Relaxed structures: P63/mmc InSe(0001) on R-3m RbLaO2(10-11)

7 cells of InSe(0001) on 4 of RbLaO2(10-11), with [1-100] along [01-1-1]; the film is strained by +2.8% and −3.0% in the plane and +0.1% along its normal. The learned potential PET-MAD placed the film on the substrate, for up to three pairs of terminations. DFT then relaxed up to 6 Å on each side of the interface, with the rest of the substrate held and the rest of the film rigid, and the same atoms of each slab alone.

The interface (42 In, 24 La, 48 O, 24 Rb and 42 Se atoms), relaxed in r2SCAN+rVV10:
180
Lattice="-1.8612 6.5785 0 -13.0283 -6.5785 0 0 0 57.6" pbc="T T F"
Rb -11.219 -2.789 6.944
Rb -5.635 3.79 6.944
O -12.95 -0.885 7.924
O -5.505 -0.885 7.924
O -9.395 -0.95 7.97
O -1.95 -0.95 7.97
La -13.042 -6.406 8.628
La -7.459 0.173 8.628
La -11.155 0.385 8.675
La -3.71 0.385 8.675
O -11.207 -4.791 9.445
O -5.623 1.787 9.445
O -9.258 1.698 9.519
O -1.813 1.698 9.519
Rb -13.07 -2.721 10.087
Rb -9.275 -2.699 10.137
Rb -5.625 -2.721 10.087
Rb -3.691 3.879 10.137
O -7.426 -0.46 10.88
O -11.179 -0.392 10.904
O -3.734 -0.392 10.904
O -1.842 6.118 10.88
La -11.176 -5.626 11.742
La -5.593 0.953 11.742
La -9.3 0.926 11.763
La -1.855 0.926 11.763
O -13.028 -4.308 12.625
O -9.306 -4.308 12.625
O -7.445 2.271 12.625
O -3.722 2.271 12.625
Rb -11.167 -2.106 13.35
Rb -7.445 -2.106 13.35
Rb -5.583 4.472 13.35
Rb -1.861 4.472 13.35
O -13.028 0.095 14.074
O -9.306 0.095 14.074
O -5.583 0.095 14.074
O -1.861 0.095 14.074
La -13.028 -5.132 14.94
La -11.167 1.446 14.94
La -7.445 1.446 14.94
La -3.722 1.446 14.94
O -11.167 -3.781 15.805
O -9.306 2.797 15.805
O -5.583 2.797 15.805
O -1.861 2.797 15.805
Rb -13.028 -1.58 16.53
Rb -9.306 -1.58 16.53
Rb -5.583 -1.58 16.53
Rb -3.722 4.999 16.53
O -13.028 -5.957 17.255
O -11.167 0.622 17.255
O -7.445 0.622 17.255
O -3.722 0.622 17.255
La -11.167 -4.606 18.12
La -9.306 1.973 18.12
La -5.583 1.973 18.12
La -1.861 1.973 18.12
O -13.028 -3.255 18.985
O -9.306 -3.255 18.985
O -7.445 3.324 18.985
O -3.722 3.324 18.985
Rb -11.167 -1.053 19.71
Rb -7.445 -1.053 19.71
Rb -3.722 -1.053 19.71
Rb -1.861 5.525 19.71
O -11.165 -5.443 20.429
O -9.312 1.14 20.422
O -5.586 1.135 20.431
O -1.867 1.13 20.418
La -13.037 -4.105 21.293
La -9.303 -4.116 21.31
La -3.722 2.447 21.308
La -7.458 2.482 21.297
O -11.168 -2.785 22.195
O -7.46 -2.723 22.206
O -5.577 3.781 22.206
O -1.879 3.831 22.202
Rb -13.099 -0.54 22.846
Rb -9.249 -0.481 22.945
Rb -5.636 -0.524 22.898
Rb -1.805 -0.511 22.92
O -13.07 -4.905 23.54
O -11.135 1.621 23.618
O -3.692 1.59 23.622
O -7.506 1.704 23.551
La -11.184 -3.604 24.407
La -5.607 2.959 24.412
La -1.862 3.15 24.443
La -7.443 -3.379 24.454
O -12.97 -2.28 25.078
O -9.416 -2.295 25.108
O -5.493 -2.266 25.102
O -3.801 4.26 25.099
Rb -11.315 -0.272 25.758
Rb -3.666 -0.325 25.842
Se -13.839 -1.642 28.31
Se -8.79 3.041 28.327
Se -10.916 -4.485 28.371
Se -5.893 0.244 28.434
Se -1.882 1.193 28.431
Se -4.805 3.967 28.382
Se -9.833 -0.721 28.586
In -5.206 -2.008 29.645
In -3.048 5.511 29.641
In -13.166 -3.812 29.651
In -9.15 -3.002 29.674
In -12.181 -0.121 29.713
In -8.125 0.906 29.724
In -4.159 1.782 29.706
In -5.227 -1.986 32.449
In -3.094 5.535 32.447
In -13.194 -3.858 32.456
In -9.204 -2.935 32.463
In -12.141 -0.101 32.483
In -8.138 0.845 32.489
In -4.155 1.778 32.482
Se -10.936 -4.467 33.73
Se -13.861 -1.647 33.73
Se -9.872 -0.708 33.73
Se -5.884 0.232 33.73
Se -1.896 1.172 33.73
Se -8.809 3.051 33.73
Se -4.821 3.991 33.73
Se -13.185 -3.868 36.863
Se -9.197 -2.928 36.863
Se -5.209 -1.988 36.863
Se -12.122 -0.109 36.863
Se -8.133 0.831 36.863
Se -4.145 1.771 36.863
Se -3.082 5.53 36.863
In -10.922 -4.473 38.133
In -13.847 -1.654 38.133
In -9.859 -0.714 38.133
In -5.871 0.226 38.133
In -1.882 1.165 38.133
In -8.795 3.045 38.133
In -4.807 3.985 38.133
In -10.921 -4.476 40.924
In -13.846 -1.657 40.924
In -9.858 -0.717 40.924
In -5.869 0.223 40.924
In -1.881 1.162 40.924
In -8.794 3.042 40.924
In -4.806 3.982 40.924
Se -13.184 -3.871 42.193
Se -9.195 -2.931 42.193
Se -5.207 -1.992 42.193
Se -12.12 -0.112 42.193
Se -8.132 0.828 42.193
Se -4.144 1.768 42.193
Se -3.08 5.527 42.193
Se -10.938 -4.47 45.328
Se -13.862 -1.65 45.328
Se -9.874 -0.71 45.328
Se -5.886 0.229 45.328
Se -1.898 1.169 45.328
Se -8.811 3.049 45.328
Se -4.822 3.988 45.328
In -13.199 -3.864 46.595
In -9.211 -2.924 46.595
In -5.223 -1.984 46.595
In -12.136 -0.105 46.595
In -8.148 0.835 46.595
In -4.159 1.775 46.595
In -3.096 5.534 46.595
In -13.212 -3.867 49.392
In -9.223 -2.927 49.392
In -5.235 -1.987 49.392
In -12.148 -0.108 49.392
In -8.16 0.832 49.392
In -4.172 1.772 49.392
In -3.108 5.531 49.392
Se -10.95 -4.471 50.662
Se -13.875 -1.651 50.662
Se -9.887 -0.712 50.662
Se -5.898 0.228 50.662
Se -1.91 1.168 50.662
Se -8.823 3.048 50.662
Se -4.835 3.987 50.662

The slab of R-3m RbLaO2(10-11) alone (24 La, 48 O and 24 Rb atoms), relaxed in r2SCAN+rVV10:
96
Lattice="-1.8612 6.5785 0 -13.0283 -6.5785 0 0 0 33.6" pbc="T T F"
Rb -11.219 -2.789 7.205
Rb -5.635 3.79 7.205
O -9.395 -0.95 8.231
O -1.95 -0.95 8.231
O -12.95 -0.885 8.184
O -5.505 -0.885 8.184
La -13.042 -6.406 8.889
La -7.459 0.173 8.889
La -11.155 0.385 8.935
La -3.71 0.385 8.935
O -11.207 -4.791 9.705
O -5.623 1.787 9.705
O -9.258 1.698 9.78
O -1.813 1.698 9.78
Rb -13.07 -2.721 10.348
Rb -5.625 -2.721 10.348
Rb -9.275 -2.699 10.397
Rb -3.691 3.879 10.397
O -7.426 -0.46 11.14
O -1.842 6.118 11.14
O -11.179 -0.392 11.165
O -3.734 -0.392 11.165
La -11.176 -5.626 12.003
La -9.3 0.926 12.024
La -1.855 0.926 12.024
La -5.593 0.953 12.003
O -13.028 -4.308 12.885
O -9.306 -4.308 12.885
O -7.445 2.271 12.885
O -3.722 2.271 12.885
Rb -11.167 -2.106 13.61
Rb -7.445 -2.106 13.61
Rb -5.583 4.472 13.61
Rb -1.861 4.472 13.61
O -13.028 0.095 14.335
O -9.306 0.095 14.335
O -5.583 0.095 14.335
O -1.861 0.095 14.335
La -13.028 -5.132 15.2
La -11.167 1.446 15.2
La -7.445 1.446 15.2
La -3.722 1.446 15.2
O -11.167 -3.781 16.066
O -9.306 2.797 16.066
O -5.583 2.797 16.066
O -1.861 2.797 16.066
Rb -13.028 -1.58 16.79
Rb -9.306 -1.58 16.79
Rb -5.583 -1.58 16.79
Rb -3.722 4.999 16.79
O -13.028 -5.957 17.515
O -11.167 0.622 17.515
O -7.445 0.622 17.515
O -3.722 0.622 17.515
La -11.167 -4.606 18.381
La -9.306 1.973 18.381
La -5.583 1.973 18.381
La -1.861 1.973 18.381
O -13.028 -3.255 19.246
O -9.306 -3.255 19.246
O -7.445 3.324 19.246
O -3.722 3.324 19.246
Rb -11.167 -1.053 19.971
Rb -7.445 -1.053 19.971
Rb -3.722 -1.053 19.971
Rb -1.861 5.525 19.971
O -11.161 -5.431 20.692
O -9.312 1.146 20.678
O -5.577 1.148 20.692
O -1.868 1.146 20.678
La -13.037 -4.09 21.554
La -9.297 -4.112 21.568
La -7.454 2.489 21.554
La -3.714 2.467 21.568
O -11.154 -2.776 22.442
O -5.57 3.803 22.442
O -7.46 -2.702 22.453
O -1.876 3.876 22.453
Rb -13.052 -0.49 23.186
Rb -9.268 -0.455 23.23
Rb -5.61 -0.489 23.184
Rb -1.822 -0.455 23.227
O -13.089 -4.851 23.805
O -7.506 1.728 23.806
O -11.115 1.635 23.909
O -3.67 1.635 23.909
La -11.179 -3.58 24.649
La -5.595 3.001 24.649
La -7.437 -3.345 24.694
La -1.854 3.234 24.694
O -9.404 -2.284 25.408
O -12.924 -2.239 25.375
O -5.48 -2.237 25.373
O -3.82 4.296 25.405
Rb -3.679 -0.402 26.349
Rb -11.123 -0.408 26.357

The strained slab of P63/mmc InSe(0001) alone (42 In and 42 Se atoms), relaxed in r2SCAN+rVV10:
84
Lattice="-1.8612 6.5785 0 -13.0283 -6.5785 0 0 0 35.84" pbc="T T F"
Se -10.952 -4.459 6.788
Se -13.877 -1.64 6.788
Se -9.889 -0.7 6.788
Se -5.9 0.24 6.788
Se -1.912 1.179 6.788
Se -8.825 3.059 6.788
Se -4.837 3.999 6.788
In -13.214 -3.855 8.059
In -9.226 -2.915 8.059
In -5.238 -1.975 8.059
In -12.151 -0.096 8.059
In -8.163 0.844 8.059
In -4.174 1.784 8.059
In -3.111 5.543 8.059
In -13.219 -3.856 10.853
In -9.23 -2.916 10.853
In -5.242 -1.976 10.853
In -12.155 -0.097 10.853
In -8.167 0.843 10.853
In -4.179 1.783 10.853
In -3.115 5.542 10.853
Se -10.958 -4.46 12.12
Se -13.883 -1.641 12.12
Se -9.895 -0.701 12.12
Se -5.907 0.238 12.12
Se -1.918 1.178 12.12
Se -8.831 3.058 12.12
Se -4.843 3.998 12.12
Se -13.208 -3.861 15.253
Se -9.219 -2.921 15.253
Se -5.231 -1.982 15.253
Se -12.144 -0.102 15.253
Se -8.156 0.838 15.253
Se -4.167 1.777 15.253
Se -3.104 5.537 15.253
In -10.945 -4.467 16.523
In -13.869 -1.648 16.523
In -9.881 -0.708 16.523
In -5.893 0.232 16.523
In -1.905 1.172 16.523
In -8.818 3.051 16.523
In -4.829 3.991 16.523
In -10.944 -4.47 19.314
In -13.868 -1.651 19.314
In -9.88 -0.711 19.314
In -5.892 0.229 19.314
In -1.904 1.169 19.314
In -8.817 3.048 19.314
In -4.828 3.988 19.314
Se -13.206 -3.865 20.583
Se -9.218 -2.925 20.583
Se -5.229 -1.985 20.583
Se -12.142 -0.106 20.583
Se -8.154 0.834 20.583
Se -4.166 1.774 20.583
Se -3.102 5.533 20.583
Se -10.96 -4.463 23.718
Se -13.885 -1.644 23.718
Se -9.897 -0.704 23.718
Se -5.908 0.236 23.718
Se -1.92 1.175 23.718
Se -8.833 3.055 23.718
Se -4.845 3.995 23.718
In -13.222 -3.857 24.985
In -9.234 -2.918 24.985
In -5.245 -1.978 24.985
In -12.158 -0.098 24.985
In -8.17 0.842 24.985
In -4.182 1.781 24.985
In -3.118 5.54 24.985
In -13.234 -3.86 27.782
In -9.246 -2.921 27.782
In -5.258 -1.981 27.782
In -12.171 -0.101 27.782
In -8.182 0.838 27.782
In -4.194 1.778 27.782
In -3.13 5.537 27.782
Se -10.973 -4.464 29.052
Se -6.984 -3.525 29.052
Se -13.897 -1.645 29.052
Se -9.909 -0.705 29.052
Se -5.921 0.235 29.052
Se -1.933 1.174 29.052
Se -4.857 3.994 29.052
